Relaxed structures: BaPbSO6

One point defect at a time was put into BaPbSO6: S vacancy; Ba vacancy; S interstitial. The perfect cell has 36 atoms. Its lattice was held, and the atoms relaxed.

BaPbSO6 (F-43m), relaxed in AM05 (SIESTA):
{"group": "F-43m", "cell": {"a": 8.251}, "sites": [["Ba", "4c", 0.25, 0.25, 0.25], ["O", "24f", 0, 0, 0.2018], ["Pb", "4b", 0, 0, 0.5], ["S", "4a", 0, 0, 0]]}

A neutral S vacancy in BaPbSO6 (F-43m), 36-atom cell, relaxed in PBE (VASP):
{"group": "P-43m", "cell": {"a": 8.29}, "sites": [["Ba", "4e", 0.2273, 0.2273, 0.2273], ["O", "6f", 0, 0, 0.2663], ["O", "6g", 0.1973, 0.5, 0.5], ["O", "12h", 0, 0.3004, 0.5], ["Pb", "1b", 0.5, 0.5, 0.5], ["Pb", "3d", 0, 0, 0.5], ["S", "3c", 0, 0.5, 0.5]]}

A neutral S vacancy in BaPbSO6 (F-43m), 36-atom cell, relaxed in AM05 (SIESTA):
{"group": "P-43m", "cell": {"a": 8.251}, "sites": [["Ba", "4e", 0.2316, 0.2316, 0.2316], ["O", "6f", 0, 0, 0.2626], ["O", "6g", 0.1993, 0.5, 0.5], ["O", "12h", 0, 0.2985, 0.5], ["Pb", "1b", 0.5, 0.5, 0.5], ["Pb", "3d", 0, 0, 0.5], ["S", "3c", 0, 0.5, 0.5]]}

A neutral Ba vacancy in BaPbSO6 (F-43m), 36-atom cell, relaxed in PBE (VASP):
{"group": "P-43m", "cell": {"a": 8.29}, "sites": [["Ba", "3c", 0, 0.5, 0.5], ["O", "12i", 0.0647, 0.2664, 0.7336], ["O", "12i", 0.2642, 0.2642, 0.5375], ["Pb", "4e", 0.2135, 0.2135, 0.2135], ["S", "4e", 0.2633, 0.2633, 0.7367]]}

A neutral Ba vacancy in BaPbSO6 (F-43m), 36-atom cell, relaxed in AM05 (SIESTA):
{"group": "P-43m", "cell": {"a": 8.251}, "sites": [["Ba", "3c", 0, 0.5, 0.5], ["O", "12i", 0.0661, 0.2696, 0.7304], ["O", "12i", 0.2676, 0.2676, 0.5321], ["Pb", "4e", 0.2139, 0.2139, 0.2139], ["S", "4e", 0.2663, 0.2663, 0.7337]]}
